Relaxed structures from a DFT study of an O vacancy near the interface of SiO2 on Si0.75Ge0.25(001) strained to Si

They can include metastable forms and reference structures, such as a clean host or a free molecule. Learned potentials proposed many of the starting structures, and made any amorphous part.

A periodic cell (Ge20H6O68Si113, charge +1, net moment 1 μB), relaxed in r2SCAN:
207
Lattice="10.8886 0 0 0 10.8886 0 0.5327 0.1803 30.2467" pbc="T T T"
O 2.825 8.238 0.127
O 8.317 2.746 0.219
Si 1.659 7.162 0.602
Si 3.955 9.363 0.585
Si 1.275 1.339 0.662
Si 7.251 1.597 0.747
Si 4.427 4.168 0.706
Si 9.426 3.827 0.803
Si 7.465 7.43 0.767
Si 9.151 9.156 0.755
Si 2.821 0.08 1.92
Si 2.808 5.467 1.855
Si 5.582 8.251 1.929
Si 8.322 5.562 1.96
Si 0.105 8.254 1.975
Si 10.924 2.649 2.141
Si 5.698 2.789 2.075
Si 8.289 10.895 2.096
Si 4.205 1.426 3.312
Si 1.494 4.101 3.304
Si 4.207 6.823 3.257
Si 1.486 9.602 3.333
Si 7.013 4.184 3.403
Si 9.704 6.84 3.369
Si 6.85 9.588 3.404
Si 9.616 1.325 3.508
Si 2.871 2.788 4.698
Ge 5.533 5.478 4.736
Si 2.873 8.21 4.651
Si 8.296 8.217 4.702
Ge 5.498 0.049 4.785
Si 8.317 2.789 4.785
Ge 0.138 5.438 4.754
Ge 0.128 10.861 4.827
Ge 1.522 1.423 6.147
Si 4.19 4.102 6.146
Ge 1.538 6.86 6.12
Ge 6.947 6.865 6.14
Si 4.155 9.525 6.142
Ge 6.928 1.435 6.168
Si 9.667 4.086 6.182
Si 9.615 9.506 6.177
Si 5.544 2.776 7.546
Si 2.867 5.466 7.533
Si 8.301 5.451 7.519
Si 5.542 8.211 7.523
Si 11.003 8.174 7.523
Si 2.841 10.894 7.529
Si 8.29 10.905 7.538
Si 11.016 2.746 7.557
Si 4.184 1.394 8.871
Si 9.637 1.385 8.912
Si 1.515 4.085 8.891
Si 6.949 4.099 8.898
Si 4.205 6.844 8.906
Si 9.652 6.808 8.878
Si 1.476 9.53 8.885
Si 6.915 9.549 8.888
Si 8.288 8.172 10.214
Si 2.877 2.747 10.269
Si 8.298 2.757 10.291
Ge 5.568 5.448 10.29
Ge 10.999 5.412 10.27
Si 2.848 8.21 10.272
Ge 5.52 10.914 10.269
Ge 10.989 10.87 10.294
Si 9.587 9.478 11.639
Ge 1.527 1.377 11.682
Ge 6.891 1.418 11.697
Si 4.216 4.069 11.69
Si 9.657 4.067 11.71
Ge 1.512 6.796 11.669
Ge 6.977 6.835 11.697
Si 4.163 9.567 11.689
Si 10.923 8.101 12.994
Si 5.554 8.228 13.006
Si 8.221 10.826 12.986
Si 11.034 2.717 13.063
Si 2.905 5.426 13.064
Si 8.331 5.431 13.103
Si 2.849 10.905 13.137
Si 5.533 2.778 13.154
Si 9.598 1.28 14.267
Si 1.396 9.426 14.302
Si 1.558 4.056 14.421
Si 4.267 6.861 14.373
Si 6.879 9.529 14.43
Si 6.976 4.114 14.501
Si 9.65 6.798 14.502
Si 4.183 1.42 14.559
Si 10.888 10.74 15.601
Si 8.359 2.635 15.723
Si 2.773 8.13 15.664
Ge 11.084 5.402 15.832
Si 8.278 8.224 15.805
Ge 5.759 5.691 15.851
Ge 5.572 10.915 15.906
Si 3.038 2.971 15.957
O 1.075 0.873 16.308
Si 10.07 3.601 16.993
Si 3.921 9.589 17.03
Si 4.208 4.582 17.138
Si 1.814 6.565 17.127
Si 9.408 9.756 17.125
Si 7.279 1.152 17.184
Si 0.819 2 17.44
O 2.325 2.613 17.457
Ge 6.942 7.142 17.462
O 3.028 5.603 17.676
O 8.359 10.905 17.697
H 3.019 10.48 17.814
H 9.644 3.952 18.363
O 1.118 7.236 18.445
O 6.771 1.991 18.51
O 4.977 3.972 18.461
Si 5.288 8.492 18.501
O 9.978 8.968 18.462
O 0.358 1.212 18.783
O 9.606 6.384 19.143
Si 6.303 3.391 19.168
O 7.524 4.461 19.217
Si 10.63 7.655 19.164
Si 8.021 6.02 19.343
O 5.869 9.811 19.33
O 4.696 7.496 19.683
Si 11.14 1.174 20.378
O 5.888 3.075 20.717
O 11.001 8.06 20.695
O 9.573 1.244 20.867
O 1.119 2.413 20.919
O 7.812 6.367 20.946
Si 5.748 10.29 20.853
O 0.842 10.647 20.906
O 4.788 0.683 21.145
Si 4.573 7.606 21.289
O 7.213 10.784 21.285
O 1.82 4.846 21.615
Si 11.033 9.377 21.625
Si 4.952 2.187 21.651
O 3.045 7.283 21.713
O 5.102 9.087 21.731
Si 8.69 0.248 21.788
O 3.543 2.842 21.969
Si 1.951 3.261 21.995
O 9.495 9.767 21.994
O 5.507 6.54 22.064
Si 7.043 6.178 22.348
Si 2.363 6.065 22.535
O 7.086 4.63 22.926
O 0.908 9.11 23.016
O 8.403 0.979 23.221
O 5.873 2.184 23.152
O 1.317 2.899 23.428
O 3.521 5.372 23.418
O 7.634 7.095 23.535
O 1.25 6.606 23.57
Si 6.408 3.665 23.993
Si 7.137 1.281 24.127
H 1.694 3.278 24.23
Si 0.664 7.996 24.161
O 9.988 7.79 24.418
O 7.357 2.698 24.898
O 5.285 4.316 24.887
Si 3.891 5.156 24.948
Si 8.512 7.391 24.868
O 6.575 10.915 24.922
O 1.359 8.454 25.526
O 2.726 4.23 25.561
O 4.064 6.546 25.706
O 7.885 8.675 25.652
O 8.567 6.035 25.769
O 5.318 8.831 26.003
Si 6.683 9.684 26.04
H 2.759 10.507 26.005
O 0.788 2.784 26.488
Si 2.063 9.388 26.652
Si 10.137 2.347 26.814
Si 4.478 7.679 26.786
Si 2.051 3.669 26.925
O 9.327 3.748 27.107
Si 8.941 5.33 27.198
O 3.158 8.402 27.372
O 6.891 10.377 27.48
O 3.138 2.728 27.635
O 5.301 4.267 27.693
O 0.965 9.988 27.674
O 1.666 4.93 27.837
O 10.197 6.142 27.846
O 5.391 6.934 27.896
O 10.208 1.214 27.997
O 5.373 1.556 27.977
O 7.613 5.462 28.099
Si 4.591 2.927 28.302
Si 6.039 5.536 28.42
Si 6.155 0.317 28.681
Si 10.955 10.835 28.73
Si 0.555 5.642 28.776
O 9.892 9.823 29.418
O 1.324 6.84 29.531
O 5.136 10.212 29.46
H 7.725 7.402 29.572
O 7.236 0.965 29.676
O 10.848 4.534 29.777
O 0.978 0.48 29.942
O 4.452 3.195 29.883
H 2.374 2.522 30.004
O 5.816 5.418 30.018

A periodic cell (Ge20H6O68Si113, charge +2), relaxed in r2SCAN:
207
Lattice="10.8886 0 0 0 10.8886 0 0.5327 0.1803 30.2467" pbc="T T T"
O 2.81 8.101 0.138
O 8.331 2.613 0.176
Si 3.968 9.222 0.575
Si 1.402 1.192 0.69
Si 7.245 1.463 0.744
Si 9.478 3.644 0.747
Si 4.458 4.133 0.721
Si 1.679 7.042 0.742
Si 7.511 7.378 0.76
Si 9.186 9.088 0.8
Si 2.891 5.41 1.945
Si 8.437 5.499 1.86
Si 5.628 8.177 1.934
Si 0.15 8.226 2.027
Si 2.935 10.867 1.955
Si 0.162 2.585 2.1
Si 5.74 2.726 2.055
Si 8.332 10.833 2.123
Si 4.278 1.369 3.332
Si 1.549 4.053 3.338
Si 7.112 4.119 3.34
Si 4.286 6.784 3.305
Si 9.758 6.772 3.362
Si 6.883 9.532 3.415
Si 1.554 9.559 3.368
Si 9.687 1.293 3.482
Si 2.93 2.73 4.709
Ge 5.647 5.431 4.722
Si 2.943 8.176 4.685
Si 8.339 8.158 4.693
Si 8.398 2.758 4.768
Ge 0.192 5.399 4.771
Ge 0.197 10.845 4.83
Ge 5.568 10.899 4.808
Si 4.267 4.07 6.125
Ge 1.595 6.831 6.131
Ge 1.578 1.398 6.172
Ge 7.003 1.413 6.163
Si 9.72 4.06 6.194
Ge 7.01 6.832 6.158
Si 4.215 9.506 6.17
Si 9.668 9.476 6.153
Si 5.613 2.76 7.536
Si 2.943 5.443 7.523
Si 8.366 5.433 7.536
Si 0.17 8.163 7.517
Si 5.607 8.193 7.539
Si 8.36 10.883 7.529
Si 0.187 2.734 7.571
Si 2.902 10.88 7.551
Si 4.247 1.399 8.873
Si 9.693 1.371 8.914
Si 1.581 4.083 8.893
Si 7 4.089 8.899
Si 4.258 6.833 8.909
Si 9.711 6.808 8.883
Si 1.526 9.519 8.888
Si 6.983 9.546 8.895
Si 8.361 8.181 10.229
Si 2.945 2.759 10.276
Si 8.35 2.751 10.287
Ge 5.628 5.45 10.29
Ge 11.068 5.424 10.268
Si 2.9 8.207 10.272
Ge 5.585 10.926 10.266
Ge 11.051 10.871 10.296
Ge 1.587 1.388 11.675
Ge 6.94 1.435 11.71
Si 4.27 4.098 11.703
Si 9.705 4.081 11.688
Ge 1.562 6.813 11.684
Ge 7.024 6.852 11.692
Si 9.659 9.495 11.659
Si 4.214 9.587 11.67
Si 11.085 2.738 13.033
Si 11.005 8.137 13.029
Si 5.599 8.26 12.987
Si 8.276 10.845 12.99
Si 2.961 5.465 13.081
Si 8.386 5.452 13.084
Si 2.912 10.924 13.131
Si 5.583 2.812 13.168
Si 9.655 1.319 14.247
Si 1.494 9.463 14.349
Si 1.593 4.077 14.395
Si 4.302 6.945 14.386
Si 6.92 9.547 14.421
Si 7.021 4.176 14.503
Si 9.687 6.827 14.488
Si 4.223 1.448 14.558
Si 10.936 10.776 15.585
Si 8.426 2.695 15.693
Ge 11.148 5.459 15.788
Ge 5.794 5.787 15.839
Si 2.893 8.229 15.779
Si 8.296 8.229 15.8
Si 3.04 2.988 15.941
Ge 5.643 10.963 15.888
O 1.089 0.903 16.344
Si 10.112 3.691 16.96
Si 4.227 4.628 17.047
Si 7.361 1.192 17.13
Si 1.863 6.602 17.12
Si 9.447 9.766 17.072
Si 4.066 9.715 17.18
Si 0.813 2.066 17.433
O 2.333 2.656 17.455
Ge 6.95 7.231 17.528
O 3.064 5.624 17.659
O 8.407 10.918 17.653
H 3.126 10.662 17.845
O 5.048 3.982 18.299
H 9.678 4.05 18.324
O 1.113 7.187 18.446
O 10.014 8.969 18.4
O 6.846 2.006 18.458
Si 5.462 8.703 18.733
O 11.127 1.3 18.76
Si 6.33 3.408 19.069
Si 10.636 7.665 19.139
O 7.556 4.468 19.18
O 9.582 6.427 19.231
Si 7.996 6.036 19.364
O 6.112 9.927 19.742
O 4.781 7.694 19.852
Si 10.773 1.339 20.316
O 5.755 3.091 20.548
O 11.061 8.16 20.631
O 9.155 1.251 20.713
O 0.415 2.729 20.908
O 3.024 3.009 20.865
O 7.66 6.351 20.944
O 0.513 10.875 20.971
O 4.532 0.841 21.052
Si 5.522 10.483 21.134
Si 4.47 2.456 21.273
Si 4.51 7.75 21.443
Si 10.822 9.464 21.525
O 1.507 5.052 21.62
O 9.179 9.659 21.634
Si 1.658 3.425 21.665
O 2.976 7.348 21.732
Si 8.6 0.244 21.825
O 4.838 9.281 21.954
O 6.871 0.204 22.087
O 5.473 6.759 22.27
Si 6.951 6.119 22.373
Si 2.224 6.168 22.545
O 4.713 2.802 22.834
O 6.827 4.546 22.797
O 0.56 9.271 22.986
O 1.596 2.81 23.154
O 8.763 0.736 23.381
O 3.37 5.367 23.365
Si 5.9 3.531 23.644
O 1.205 6.807 23.618
O 7.735 6.89 23.559
Si 7.211 0.761 23.836
H 2.05 3.215 23.898
O 6.762 2.243 24.182
Si 0.549 8.177 24.169
O 9.929 7.867 24.599
O 6.692 10.528 24.82
O 5.228 4.342 24.873
Si 3.808 5.128 24.884
Si 8.514 7.213 24.929
O 1.333 8.774 25.427
O 2.628 4.168 25.478
O 3.889 6.493 25.71
O 8.732 5.827 25.761
O 7.722 8.304 25.84
O 5.174 8.756 26.069
Si 6.622 9.457 26.077
H 2.884 10.613 26.213
Si 2.043 9.507 26.677
Si 4.298 7.606 26.809
O 0.7 2.991 26.92
Si 2.128 3.74 26.94
Si 8.891 5.301 27.273
O 9.125 3.673 27.398
O 2.975 8.35 27.379
O 6.846 10.283 27.448
O 3.21 2.762 27.585
O 5.434 4.179 27.725
O 0.919 10.118 27.678
O 1.887 5.084 27.829
O 10.218 6.018 27.941
O 5.173 6.848 27.944
Si 10.395 2.875 28
O 5.356 1.475 28.055
O 7.558 5.676 28.07
Si 4.64 2.888 28.322
O 10.271 1.34 28.419
Si 5.994 5.537 28.434
Si 6.136 0.195 28.68
Si 0.636 5.512 28.746
Si 10.988 10.803 28.885
O 10.877 3.977 29.33
O 5.116 10.073 29.438
O 9.899 9.756 29.452
H 7.755 7.435 29.561
O 7.239 0.803 29.688
H 2.407 2.251 29.86
O 4.406 3.209 29.886
O 1.186 6.492 29.861
O 5.844 5.389 30.039
O 1.045 0.232 30.144

A periodic cell (Ge20H6O68Si113), relaxed in r2SCAN:
207
Lattice="10.8886 0 0 0 10.8886 0 0.5327 0.1803 30.2467" pbc="T T T"
O 2.771 8.104 0.147
O 8.298 2.615 0.176
Si 3.92 9.231 0.585
Si 1.395 1.189 0.692
Si 9.475 3.644 0.667
Si 4.452 4.149 0.67
Si 1.64 7.038 0.732
Si 7.495 7.386 0.74
Si 7.22 1.48 0.765
Si 9.171 9.103 0.773
Si 8.426 5.491 1.823
Si 2.87 5.405 1.917
Si 5.605 8.178 1.915
Si 5.714 2.754 2.05
Si 0.118 8.23 2.02
Si 2.902 10.862 1.982
Si 0.134 2.594 2.07
Si 8.316 10.837 2.117
Si 4.255 1.381 3.324
Si 1.526 4.05 3.315
Si 7.095 4.135 3.325
Si 4.259 6.781 3.284
Si 9.725 6.769 3.343
Si 6.86 9.53 3.399
Si 1.516 9.554 3.375
Si 9.67 1.301 3.466
Si 2.898 2.73 4.7
Si 8.37 2.759 4.749
Ge 0.163 5.395 4.75
Ge 5.617 5.43 4.708
Si 2.912 8.167 4.672
Si 8.307 8.151 4.68
Ge 0.159 10.845 4.827
Ge 5.543 10.898 4.793
Ge 6.976 1.411 6.149
Si 4.236 4.067 6.115
Ge 1.563 6.822 6.12
Ge 6.976 6.829 6.148
Si 9.632 9.47 6.145
Ge 1.547 1.394 6.163
Si 9.691 4.056 6.179
Si 4.184 9.501 6.152
Si 5.58 2.75 7.526
Si 2.908 5.433 7.516
Si 8.331 5.424 7.522
Si 0.134 8.154 7.506
Si 5.569 8.185 7.527
Si 2.868 10.868 7.538
Si 8.322 10.875 7.522
Si 0.151 2.725 7.56
Si 4.212 1.384 8.862
Si 9.656 1.362 8.906
Si 1.543 4.072 8.884
Si 6.966 4.08 8.891
Si 4.222 6.824 8.901
Si 9.674 6.797 8.872
Si 1.491 9.509 8.88
Si 6.94 9.536 8.883
Si 8.313 8.164 10.213
Si 2.903 2.74 10.264
Si 8.312 2.739 10.283
Ge 5.588 5.435 10.284
Ge 11.027 5.409 10.261
Si 2.861 8.194 10.267
Ge 5.544 10.909 10.262
Ge 11.01 10.857 10.29
Si 9.606 9.478 11.642
Ge 1.545 1.376 11.673
Ge 6.899 1.42 11.703
Si 4.228 4.073 11.692
Si 9.666 4.068 11.691
Ge 1.522 6.797 11.677
Ge 6.985 6.836 11.69
Si 4.173 9.569 11.672
Si 11.046 2.725 13.04
Si 10.942 8.112 13.009
Si 5.557 8.237 12.992
Si 8.231 10.826 12.984
Si 2.917 5.435 13.07
Si 8.341 5.434 13.089
Si 2.866 10.908 13.129
Si 5.538 2.788 13.162
Si 9.608 1.3 14.245
Si 1.422 9.443 14.318
Si 1.554 4.064 14.41
Si 4.265 6.894 14.376
Si 6.878 9.533 14.422
Si 6.973 4.147 14.502
Si 9.643 6.811 14.494
Si 4.179 1.43 14.561
Si 10.889 10.761 15.587
Si 8.37 2.662 15.694
Si 2.803 8.17 15.708
Ge 11.089 5.428 15.811
Ge 5.76 5.748 15.85
Si 8.255 8.218 15.802
Ge 5.578 10.926 15.894
Si 3.007 2.975 15.96
O 1.049 0.896 16.323
Si 10.064 3.641 16.97
Si 7.29 1.173 17.147
Si 4.195 4.607 17.091
Si 1.803 6.59 17.135
Si 3.954 9.635 17.092
Si 9.403 9.76 17.084
Si 0.777 2.022 17.461
O 2.291 2.633 17.455
Ge 6.917 7.199 17.51
O 3.016 5.616 17.65
O 8.357 10.912 17.635
H 3.016 10.575 17.766
H 9.626 4.023 18.323
O 6.787 2.022 18.441
O 5.005 3.987 18.355
O 9.984 8.974 18.396
O 1.087 7.222 18.451
Si 5.326 8.609 18.631
O 11.116 1.255 18.772
Si 6.308 3.414 19.118
O 7.536 4.483 19.129
O 9.569 6.436 19.193
Si 10.611 7.692 19.179
Si 7.99 6.035 19.38
O 5.914 9.898 19.472
O 4.722 7.572 19.756
Si 10.859 1.294 20.374
O 5.838 3.124 20.616
O 10.997 8.185 20.665
O 9.292 1.252 20.794
O 0.649 2.664 20.867
O 4.61 0.829 21.026
O 7.701 6.332 20.956
Si 5.624 10.46 20.982
O 0.663 10.827 20.953
O 3.238 3.039 21.185
Si 4.529 7.712 21.368
Si 4.68 2.388 21.472
O 1.553 5.024 21.612
Si 10.882 9.502 21.609
O 7.013 10.955 21.591
O 2.994 7.332 21.714
Si 1.765 3.402 21.759
O 4.914 9.232 21.784
O 9.314 9.776 21.88
Si 8.557 0.334 21.951
O 5.472 6.687 22.175
Si 6.963 6.105 22.391
Si 2.274 6.139 22.535
O 6.94 4.56 22.862
O 5.116 2.601 23.011
O 0.763 9.224 22.996
O 1.528 2.866 23.263
O 3.424 5.321 23.331
O 8.695 1.004 23.383
O 1.276 6.749 23.646
O 7.657 6.975 23.569
Si 6.182 3.499 23.858
H 2.006 3.262 23.997
Si 0.597 8.124 24.156
O 9.946 7.828 24.45
O 7.141 2.567 24.712
O 5.31 4.434 24.892
Si 3.896 5.178 24.851
Si 8.517 7.277 24.893
Si 8.137 1.205 24.97
O 6.971 10.782 25.05
O 2.71 4.248 25.509
O 1.271 8.663 25.509
O 3.942 6.598 25.606
O 8.737 5.876 25.726
O 7.832 8.357 25.879
O 5.313 8.833 25.991
H 2.792 10.634 26.039
Si 6.769 9.582 26.082
Si 2.06 9.51 26.626
Si 4.411 7.698 26.697
O 0.73 3.028 26.86
Si 2.165 3.772 26.929
Si 8.893 5.335 27.221
O 3.103 8.448 27.316
O 9.125 3.711 27.356
O 3.213 2.761 27.59
O 6.869 10.154 27.622
O 5.438 4.185 27.709
O 1 10.12 27.708
Si 10.374 2.841 27.857
O 1.899 5.084 27.863
O 10.223 6.041 27.91
O 5.215 6.874 27.857
O 5.381 1.465 28.037
O 7.574 5.677 28.067
Si 4.664 2.878 28.285
O 10.325 1.354 28.424
Si 5.998 5.561 28.377
Si 6.121 0.179 28.703
Si 0.614 5.506 28.731
Si 11.018 10.806 28.867
O 10.845 3.984 29.304
O 9.916 9.766 29.437
H 7.734 7.439 29.545
O 5.028 10.143 29.486
O 7.18 0.8 29.759
H 2.439 2.242 29.877
O 4.437 3.192 29.863
O 1.143 6.491 29.866
O 5.806 5.428 29.993
O 1.04 0.224 30.165

A periodic cell (Ge20H6O68Si113, charge +1, net moment 1 μB), relaxed in r2SCAN:
207
Lattice="10.8886 0 0 0 10.8886 0 0.5327 0.1803 30.2467" pbc="T T T"
O 2.76 8.181 0.117
O 8.285 2.705 0.237
Si 1.608 7.072 0.533
Si 1.188 1.341 0.641
Si 4.369 4.095 0.577
Si 3.862 9.321 0.591
Si 7.2 1.571 0.748
Si 7.407 7.381 0.704
Si 9.111 9.111 0.675
Si 9.394 3.78 0.82
Si 2.777 5.4 1.806
Si 2.718 0.04 1.909
Si 8.264 5.533 1.939
Si 0.049 8.189 1.918
Si 5.532 8.209 1.898
Si 5.629 2.772 2.038
Si 8.259 10.843 2.061
Si 10.88 2.616 2.18
Si 4.162 6.774 3.215
Si 4.141 1.396 3.27
Si 1.463 4.076 3.293
Si 9.652 6.809 3.341
Si 1.413 9.544 3.304
Si 6.95 4.155 3.372
Si 6.812 9.548 3.367
Si 9.562 1.274 3.498
Si 2.832 8.174 4.629
Ge 5.459 0.028 4.747
Si 2.834 2.76 4.693
Ge 0.102 5.421 4.738
Ge 5.492 5.46 4.727
Si 8.256 8.192 4.694
Si 8.264 2.761 4.769
Ge 10.971 10.816 4.825
Ge 1.481 1.393 6.129
Ge 6.881 1.409 6.15
Si 4.156 4.081 6.132
Ge 1.5 6.838 6.109
Ge 6.909 6.843 6.128
Si 4.123 9.504 6.111
Si 9.63 4.065 6.156
Si 9.572 9.479 6.175
Si 5.516 2.766 7.544
Si 8.277 5.437 7.517
Si 2.838 5.453 7.533
Si 5.513 8.204 7.522
Si 10.977 8.161 7.528
Si 2.818 10.878 7.524
Si 8.255 10.895 7.538
Si 10.985 2.732 7.551
Si 4.158 1.389 8.865
Si 9.608 1.377 8.907
Si 1.489 4.074 8.887
Si 6.924 4.09 8.892
Si 4.178 6.837 8.9
Si 9.627 6.798 8.877
Si 1.455 9.521 8.882
Si 6.891 9.541 8.89
Si 8.278 8.173 10.23
Si 2.862 2.751 10.282
Si 8.278 2.756 10.302
Ge 10.986 5.415 10.28
Ge 5.554 5.452 10.297
Si 2.83 8.208 10.285
Ge 5.504 10.922 10.278
Ge 10.976 10.874 10.3
Ge 1.517 1.38 11.687
Ge 6.871 1.428 11.712
Si 4.204 4.082 11.703
Si 9.64 4.074 11.712
Ge 1.5 6.799 11.685
Ge 6.961 6.842 11.705
Si 9.587 9.483 11.655
Si 4.15 9.575 11.691
Si 10.935 8.12 13.034
Si 5.546 8.25 13.02
Si 8.213 10.838 13
Si 11.031 2.734 13.068
Si 2.903 5.448 13.095
Si 8.325 5.447 13.115
Si 5.525 2.801 13.184
Si 2.849 10.918 13.153
Si 9.598 1.302 14.262
Si 1.428 9.441 14.347
Si 1.551 4.069 14.434
Si 4.264 6.902 14.403
Si 6.876 9.543 14.447
Si 6.97 4.155 14.527
Si 9.643 6.813 14.519
Si 4.174 1.436 14.58
Si 10.894 10.768 15.606
Si 8.38 2.673 15.72
Ge 11.095 5.432 15.847
Si 2.83 8.19 15.754
Si 8.271 8.237 15.827
Ge 5.766 5.76 15.883
Ge 5.585 10.945 15.925
Si 3.019 2.985 15.986
O 1.061 0.918 16.308
Si 10.078 3.637 17.01
Si 4.209 4.612 17.13
Si 9.42 9.776 17.121
Si 7.305 1.191 17.173
Si 1.824 6.599 17.156
Si 3.988 9.654 17.157
Si 0.798 2.011 17.479
O 2.308 2.631 17.48
Ge 6.943 7.213 17.533
O 3.026 5.617 17.683
O 8.37 10.927 17.663
H 3.039 10.589 17.823
O 5.019 3.996 18.399
H 9.638 4.004 18.366
O 9.998 8.992 18.439
O 6.812 2.041 18.472
O 1.118 7.254 18.463
Si 5.397 8.635 18.687
O 11.174 1.195 18.781
Si 6.338 3.437 19.145
O 7.559 4.512 19.151
O 9.61 6.441 19.191
Si 10.642 7.703 19.196
Si 8.031 6.057 19.403
O 6.057 9.883 19.552
O 4.79 7.598 19.808
Si 10.976 1.249 20.388
O 5.909 3.153 20.657
O 11.041 8.162 20.691
O 9.408 1.229 20.841
O 0.787 2.619 20.841
O 7.789 6.359 20.991
O 0.763 10.786 20.995
O 4.759 0.81 21.087
Si 5.762 10.437 21.061
O 3.351 2.971 21.336
Si 4.62 7.707 21.424
Si 4.817 2.363 21.544
O 1.683 4.992 21.589
Si 10.995 9.457 21.661
O 7.137 10.947 21.732
Si 1.85 3.373 21.788
O 3.093 7.315 21.778
O 5.042 9.216 21.861
Si 8.7 0.315 21.996
O 9.435 9.763 21.985
O 5.557 6.662 22.211
Si 7.067 6.149 22.436
Si 2.394 6.078 22.555
O 7.085 4.6 22.925
O 0.877 9.145 23.037
O 5.356 2.535 23.063
O 1.491 2.879 23.282
O 3.525 5.232 23.348
O 8.931 1.028 23.433
O 7.726 7.059 23.605
O 1.381 6.654 23.668
Si 6.319 3.54 23.897
H 1.962 3.264 24.029
Si 0.721 8.029 24.194
O 10.072 7.719 24.489
O 7.36 2.653 24.766
Si 8.337 1.351 24.911
O 5.395 4.387 24.927
Si 3.958 5.119 24.892
Si 8.617 7.251 24.942
O 7.436 10.916 25.336
O 2.775 4.198 25.54
O 4.075 6.599 25.533
O 1.405 8.563 25.54
O 8.681 5.82 25.717
O 8.058 8.407 25.943
O 5.551 8.857 25.889
H 2.791 10.631 26.029
O 0.699 2.641 26.24
Si 6.986 9.598 26.19
Si 10.028 2.164 26.567
Si 4.622 7.705 26.591
Si 2.185 9.445 26.644
Si 1.965 3.514 26.768
O 9.318 3.556 27.081
Si 8.918 5.131 27.16
O 3.355 8.476 27.249
O 3.03 2.572 27.552
O 5.168 4.172 27.614
O 10.186 1.005 27.727
O 5.455 6.854 27.708
O 6.9 10.146 27.722
O 1.528 4.713 27.753
O 1.142 9.931 27.792
O 5.333 1.451 27.912
O 10.106 5.973 27.908
O 7.554 5.248 28.016
Si 4.494 2.808 28.197
Si 5.979 5.428 28.273
Si 10.956 10.785 28.647
Si 6.093 0.25 28.706
Si 0.523 5.49 28.738
O 1.349 6.698 29.444
O 9.902 9.759 29.352
H 7.664 7.295 29.52
O 5.013 10.245 29.522
O 7.141 0.967 29.702
O 4.399 3.087 29.798
O 0.798 0.599 29.905
O 10.887 4.449 29.853
O 5.713 5.362 29.886
H 2.34 2.54 30.042
